Relaxed surfaces of C8CsNaSe2Bi4 (C2/m)

Miller indices refer to the conventional cell with roughly a = 9.8 Å, b = 8.6 Å, c = 17.4 Å, beta = 88.3°. A slab's termination, or an adsorbate's site, needn't be the most stable one. Unless it was free, the lattice is the bulk crystal's, which may come from another functional.

A (13-3) slab (40 Bi, 80 C, 10 Cs, 10 Na and 20 Se atoms), relaxed in r2SCAN+rVV10 with the first 55 atoms held:
160
Lattice="15.3412 0 0 1.7506 19.4362 0 0 0 28.8281" pbc="T T F"
C 4.244 13.629 12.259
C 14.471 13.631 12.258
C 7.977 13.481 12.568
C 13.091 13.481 12.568
C 1.483 13.333 12.877
C 6.598 13.331 12.878
Bi 14.705 1.409 13.129
Na 13.73 17.674 13.14
Bi 6.81 1.814 13.189
Bi 2.004 5.093 13.214
Se 4.591 8.451 13.205
C 10.334 13.184 13.186
C 15.447 13.183 13.188
Se 5.841 17.901 13.197
Bi 9.296 5.476 13.337
C 3.844 13.033 13.496
C 8.956 13.034 13.498
Cs 12.278 9.441 13.668
C 2.463 12.884 13.808
C 12.692 12.886 13.803
Cs 2.876 16.329 13.943
C 6.198 12.736 14.113
C 11.311 12.737 14.115
Bi 4.108 0.858 14.274
Bi 11.4 1.241 14.397
Bi 6.593 4.521 14.422
Se 9.314 7.869 14.414
C 4.82 12.586 14.426
C 15.049 12.588 14.423
Se 10.563 17.319 14.406
Bi 14.04 4.925 14.482
Na 1.424 8.096 14.471
C 8.557 12.44 14.733
C 13.671 12.438 14.734
C 2.063 12.29 15.043
C 7.177 12.29 15.043
C 10.911 12.142 15.352
C 16.025 12.14 15.353
Bi 8.791 0.218 15.604
Na 7.817 16.483 15.614
Bi 0.896 0.623 15.664
Bi 11.431 3.902 15.688
Se 14.018 7.26 15.68
C 4.42 11.993 15.66
C 9.533 11.992 15.663
Se 15.268 16.71 15.672
Bi 3.382 4.285 15.812
C 3.042 11.843 15.973
C 13.271 11.842 15.971
Cs 6.364 8.25 16.143
C 6.778 11.695 16.278
C 11.89 11.693 16.283
Cs 12.304 15.138 16.418
C 5.397 11.546 16.59
C 15.626 11.545 16.588
Se 1.313 1.02 7.833
Bi 4.068 4.109 8.063
Na 10.973 17.229 8.301
Bi 6.66 7.719 8.441
Cs 15.225 19.084 8.548
Cs 9.306 12.066 8.578
C 6.738 15.916 8.653
C 5.529 15.866 8.928
Se 5.233 0.314 9.034
C 9.228 15.646 9.006
C 15.585 15.855 8.989
Bi 8.447 3.24 9.146
Bi 1.371 3.202 9.154
Bi 11.168 6.85 9.205
C 14.387 15.593 9.181
Bi 3.888 6.801 9.263
C 7.883 15.41 9.3
Na 4.133 18.162 9.329
C 2.723 15.762 9.516
C 11.55 15.267 9.618
Se 6.726 9.98 9.738
C 16.723 15.431 9.721
Na 13.896 9.476 9.866
C 10.172 15.055 9.902
Se 11.16 9.359 9.997
C 5.01 15.123 10.003
Bi 5.632 2.548 10.247
C 13.848 14.851 10.235
Bi 8.462 5.994 10.325
C 3.632 15.018 10.299
C 7.408 14.657 10.475
C 12.472 14.669 10.492
Se 12.203 18.931 10.491
Bi 13.151 2.905 10.686
Cs 3.37 10.641 10.769
C 6.027 14.503 10.79
C 16.257 14.573 10.816
Bi 15.724 6.541 10.851
C 9.759 14.32 11.08
C 14.876 14.335 11.082
Bi 10.274 1.966 11.386
C 8.383 14.135 11.365
C 3.256 14.183 11.397
Cs 8.84 17.88 11.374
Bi 12.816 5.729 11.599
C 1.882 14.008 11.687
C 12.102 13.965 11.675
Se 15.687 9.002 11.898
Se 16.34 18.566 11.879
Bi 2.146 2.306 12.033
C 5.623 13.802 11.969
C 10.728 13.811 11.977
Bi 4.729 6.05 12.143
Na 7.427 8.85 12.319
Bi 15.169 19.179 16.628
Bi 0.603 3.408 16.737
Se 3.019 6.7 16.78
C 9.143 11.356 16.865
C 14.246 11.39 16.89
Bi 5.193 0.023 17.157
C 2.645 11.181 17.168
C 7.77 11.208 17.173
Se 4.131 16.048 17.367
Bi 7.775 3.768 17.479
C 1.272 11.032 17.471
C 11.485 11.031 17.475
C 10.112 10.82 17.741
C 4.996 10.853 17.776
C 3.614 10.631 18.049
Na 16.633 15.752 18.006
C 13.838 10.755 18.102
Se 8.917 15.569 18.067
Bi 4.159 18.579 18.086
Bi 5.011 2.835 18.26
C 7.406 10.463 18.337
C 12.458 10.547 18.387
Bi 11.394 18.957 18.511
C 6.028 10.299 18.608
C 16.237 10.329 18.654
Bi 12.002 3.341 18.761
Se 7.052 5.876 18.849
C 9.705 9.991 18.849
C 14.86 10.272 18.979
Cs 15.233 6.746 19.135
C 8.336 9.738 19.118
C 3.148 9.811 19.172
Cs 6.156 13.775 19.29
Bi 8.647 17.863 19.265
Na 4.212 6.343 19.41
C 1.803 9.628 19.466
C 11.993 9.786 19.547
Se 14.194 15.252 19.51
Bi 1.501 2.546 19.606
Se 11.711 5.753 19.566
C 5.49 9.503 19.625
Bi 16.009 18.795 19.625
Bi 9.324 2.234 19.748
C 10.668 9.39 19.703
C 4.286 9.275 19.838
Na 9.171 7.467 20.038
C 14.331 9.667 20.123
C 13.124 9.458 20.315
Bi 13.453 17.485 20.498
Bi 14.064 2.083 20.751
Se 2.265 4.654 20.821

A (13-2) slab (40 Bi, 80 C, 10 Cs, 10 Na and 20 Se atoms), relaxed in r2SCAN+rVV10 with the first 58 atoms held:
160
Lattice="15.3412 0 0 -4.1633 18.4122 0 0 0 29.4428" pbc="T T F"
C -3.229 15.339 12.434
C 1.883 15.341 12.435
Bi 7.917 7.645 12.57
Bi -0.131 8.041 12.641
C 5.622 15.233 12.761
C 10.734 15.233 12.764
Bi 5.278 3.983 12.981
Bi 12.724 4.392 12.986
C -0.871 15.129 13.088
C 4.244 15.127 13.089
Na 2.553 0.842 13.418
Se 10.004 1.074 13.444
Se -0.113 10.557 13.386
Na 7.338 10.79 13.412
C -2.25 15.022 13.415
C 7.977 15.022 13.415
C 1.483 14.917 13.742
C 6.598 14.915 13.743
Bi 12.507 7.24 13.844
Bi 4.612 7.648 13.849
C 0.106 14.81 14.07
C 10.334 14.811 14.067
Bi 10.021 3.591 14.19
Bi 1.973 3.986 14.261
C 3.844 14.703 14.395
C 8.956 14.704 14.397
Cs 2.876 18.029 14.395
Se 14.727 0.66 14.721
Se 4.591 10.123 14.722
C -2.649 14.599 14.719
C 2.463 14.597 14.724
Cs 12.278 11.167 15.048
C 6.198 14.492 15.046
C 11.311 14.493 15.048
Bi 2.004 6.797 15.182
Bi 9.296 7.193 15.253
C -0.292 14.386 15.373
C 4.82 14.385 15.376
Bi -0.636 3.135 15.593
Bi 6.81 3.544 15.599
C -1.67 14.279 15.701
C 8.557 14.281 15.7
Se 9.314 9.709 15.999
Na 1.424 9.942 16.025
C 2.063 14.174 16.028
C 7.177 14.174 16.027
Na 7.817 18.406 16.03
Se 4.09 0.227 16.057
C 0.684 14.067 16.355
C 10.911 14.069 16.354
Bi 6.593 6.392 16.456
Bi -1.302 6.801 16.462
C 4.42 13.963 16.679
C 9.533 13.962 16.682
Bi 4.108 2.743 16.802
Bi 11.4 3.139 16.873
C -2.07 13.855 17.008
C 3.042 13.856 17.009
Se 9.354 4.018 7.854
Na 9.655 0.802 8.314
Na 14.937 1.194 8.344
Bi 8.514 8.268 8.427
Se 12.241 2.011 8.645
C 10.208 17.232 8.629
Cs 5.593 1.269 8.688
Bi 7.343 5.495 8.737
Bi 1.164 9.174 8.678
Bi -1.111 5.325 8.826
C -2.349 17.093 8.895
C 3.803 17.289 9.05
C -3.695 16.914 9.069
C 6.601 17.047 9.115
Se 0.576 11.584 9.295
Cs 9.031 13.179 9.286
C 5.232 16.849 9.431
C 0.271 16.914 9.358
C -1.142 16.748 9.591
C 9.281 16.651 9.559
Bi 11.489 4.255 9.735
Bi -1.414 8.083 9.773
C 7.748 16.558 9.848
C 2.851 16.622 9.921
C 1.325 16.475 10.184
Bi 6.176 8.973 10.293
C 11.469 16.196 10.315
Bi 3.432 5.205 10.396
C 5.022 16.094 10.62
C 10.109 16.057 10.599
Se 1.149 1.795 10.688
Se 6.35 11.506 10.803
Bi 10.433 8.33 10.891
C 3.656 15.966 10.915
C -1.468 16.08 10.866
Bi 3.054 8.049 11.053
Na -1.71 11.246 11.051
C 7.409 15.908 11.133
C -2.836 15.851 11.178
Bi 0.658 4.29 11.283
Se 10.722 10.868 11.515
C 6.036 15.722 11.486
C 0.934 15.81 11.461
Cs 13.073 0.636 11.734
Bi 7.993 4.805 11.662
C 9.727 15.567 11.833
C -0.457 15.666 11.789
Cs 2.968 12.02 11.976
Se 5.115 1.543 12.132
C 3.256 15.448 12.132
C 8.351 15.483 12.128
Se -1.139 9.241 17.311
C 6.803 13.712 17.315
C 11.899 13.747 17.311
Cs -3.155 17.175 17.467
C 5.427 13.629 17.61
Cs 6.244 10.148 17.708
C 0.27 13.53 17.654
Bi 11.325 5.979 17.781
Se 4.432 18.328 17.928
C -1.121 13.386 17.981
C 9.118 13.473 17.956
Bi 3.319 6.493 18.16
C 2.649 13.345 18.265
C 7.745 13.288 18.31
Bi 0.923 2.734 18.39
Na 1.523 17.95 18.392
C 11.498 13.23 18.528
Bi 8.885 2.453 18.552
C 1.282 13.116 18.577
Se 8.804 17.689 18.64
Se 2.828 8.988 18.755
C 5.045 13.139 18.844
C 10.132 13.102 18.823
Bi 0.544 5.579 19.046
Bi 13.142 1.811 19.15
C 3.685 12.999 19.128
C -1.512 12.72 19.259
C 12.303 12.574 19.522
C 7.406 12.638 19.595
Bi 5.39 2.7 19.669
Bi 7.829 6.528 19.708
C 0.955 12.448 19.852
C 5.874 12.545 19.884
C 9.922 12.346 20.012
C -0.458 12.281 20.085
Se -0.763 17.611 20.148
Cs 6.123 16.017 20.157
C 8.553 12.148 20.328
C 11.351 11.907 20.393
C 3.508 12.282 20.374
C 2.162 12.103 20.548
Bi 5.087 5.458 20.617
Bi 11.975 5.289 20.706
Bi 2.813 1.609 20.764
Se 7.076 8.772 20.798
Cs -1.616 9.515 20.755
C 4.947 11.963 20.814
Bi 10.804 2.515 21.016
Na 4.381 9.589 21.099
Na 9.663 9.981 21.128
Se 9.963 6.766 21.589

A (133) slab (40 Bi, 80 C, 10 Cs, 10 Na and 20 Se atoms), relaxed in r2SCAN+rVV10 with the first 60 atoms held:
160
Lattice="15.3412 0 0 -3.0504 19.275 0 0 0 28.8571" pbc="T T F"
C 6.848 3.01 12.244
C 11.961 3.012 12.244
Bi 3.382 14.764 12.351
Se 8.104 17.706 12.47
C 0.357 3.153 12.556
C 5.47 3.155 12.559
Bi 6.81 11.168 12.583
Bi 11.431 14.425 12.567
Se 10.004 7.891 12.672
Na 2.553 7.702 12.81
C 9.206 3.298 12.867
C 14.321 3.297 12.87
Bi -0.636 10.863 12.856
C 2.713 3.441 13.181
C 7.827 3.441 13.181
C 1.334 3.584 13.494
C 11.561 3.585 13.492
Bi 8.126 15.294 13.506
Na 4.937 18.455 13.551
Se -2.514 18.266 13.69
C 5.07 3.728 13.803
C 10.183 3.729 13.806
Bi 11.4 11.733 13.794
Bi 0.68 14.99 13.779
Se -0.615 8.452 13.891
Bi 4.108 11.394 14.01
C 3.692 3.873 14.118
C 13.921 3.871 14.117
C 7.428 4.014 14.426
C 12.54 4.016 14.431
Cs 7.04 7.464 14.359
Cs 12.928 0.566 14.498
C 0.934 4.157 14.739
C 6.047 4.159 14.74
Bi 12.81 15.911 14.847
Se 2.191 18.853 14.966
C -0.444 4.302 15.054
C 9.785 4.301 15.051
Bi 0.896 12.315 15.078
Bi 5.517 15.572 15.063
Se 4.09 9.038 15.167
Na 11.98 8.849 15.306
C 3.293 4.445 15.363
C 8.407 4.444 15.365
Bi 8.791 12.01 15.351
C 1.913 4.588 15.676
C 12.14 4.588 15.677
Na 2.074 0.327 16.047
C 5.647 4.732 15.987
C 10.761 4.732 15.99
Bi 2.212 16.442 16.001
Se 9.964 0.138 16.185
C 4.269 4.876 16.301
C 14.497 4.875 16.298
Bi 5.486 12.88 16.29
Bi 10.107 16.137 16.274
Se 8.813 9.599 16.387
Bi -1.806 12.541 16.506
C 8.007 5.018 16.613
C 13.119 5.02 16.613
Bi 7.053 11.206 8.067
Na 0.187 18.692 8.13
Bi 11.745 13.054 8.469
Bi 5.184 13.494 8.625
Se 9.876 15.083 8.589
Se 11.057 8.553 8.69
C 14.453 0.433 8.835
C 7.962 0.89 8.898
Cs 3.797 4.843 9.045
Cs 6.919 17.315 9.005
C 13.242 0.577 9.068
C 1.591 0.841 9.107
C 6.762 1.116 9.116
Bi 0.565 8.666 9.209
C 0.252 1.014 9.44
C 10.434 1.047 9.392
C 9.096 1.341 9.627
C 3.916 1.365 9.595
Bi 13.095 10.088 9.558
Se -1.684 16.575 9.638
Bi 2.38 13.189 9.81
C 2.539 1.543 9.913
Bi 9.001 12.848 9.852
C 12.722 1.445 10.041
C 6.224 1.816 10.197
Na 8.699 7.343 10.19
C 11.346 1.676 10.256
Bi 5.361 9.819 10.256
C -0.214 1.865 10.537
C 4.843 1.975 10.466
Bi -1.596 14.132 10.549
Se 1.129 6.535 10.593
Se 5.918 7.271 10.704
Na 11.086 17.476 10.739
C 8.63 2.125 10.773
C 13.746 2.064 10.822
C 2.131 2.304 11.074
C 7.248 2.332 11.052
Se 3.862 17.012 11.118
Bi 10.517 10.014 11.224
Bi 1.979 10.522 11.168
C 0.759 2.468 11.374
C 10.973 2.481 11.372
Cs 13 6.381 11.381
Bi 6.278 13.885 11.5
C 4.48 2.67 11.663
C 9.601 2.655 11.662
Cs 0.571 18.319 11.871
C 3.105 2.823 11.965
C 13.342 2.826 11.962
C 1.522 5.207 16.892
C 6.626 5.204 16.895
Cs 1.005 8.986 16.986
C 0.146 5.359 17.194
C 10.367 5.375 17.195
Bi 10.639 13.419 17.357
Cs 6.968 1.649 17.476
C 8.994 5.549 17.485
C 3.867 5.561 17.483
Bi 6.4 17.29 17.633
Se 13.055 10.293 17.739
Bi -0.403 16.783 17.689
C 2.495 5.726 17.783
C 12.719 5.698 17.805
C 6.221 5.966 18.035
C 11.338 5.905 18.084
Na 5.831 9.829 18.118
Se 14.049 0.759 18.153
Se 3.497 1.495 18.264
C 4.841 6.165 18.32
Bi 3.172 13.173 18.308
C -0.217 6.055 18.391
C 8.621 6.353 18.601
Bi 11.556 17.486 18.601
Na 11.268 0.687 18.667
C 13.744 6.214 18.661
C 7.246 6.585 18.816
C 2.087 6.487 18.944
Bi -0.804 14.116 19.047
Bi 7.916 14.457 19.005
C 10.872 6.689 19.23
Se 3.26 10.729 19.219
C 0.711 6.665 19.262
Bi 3.822 17.217 19.299
C 4.375 7.015 19.417
C 9.534 6.983 19.465
Bi 1.011 18.639 19.649
C 13.206 6.913 19.741
Cs 0.83 3.186 19.812
C 3.035 7.189 19.75
C 6.726 7.452 19.789
Cs 9.998 9.99 19.852
C 12.006 7.14 19.959
C 5.514 7.596 20.022
Bi 11.734 13.811 20.232
Se 5.86 18.752 20.167
Se 7.041 12.222 20.269
Bi 5.172 14.251 20.388
Na 1.389 8.613 20.727
Bi 9.864 16.098 20.79
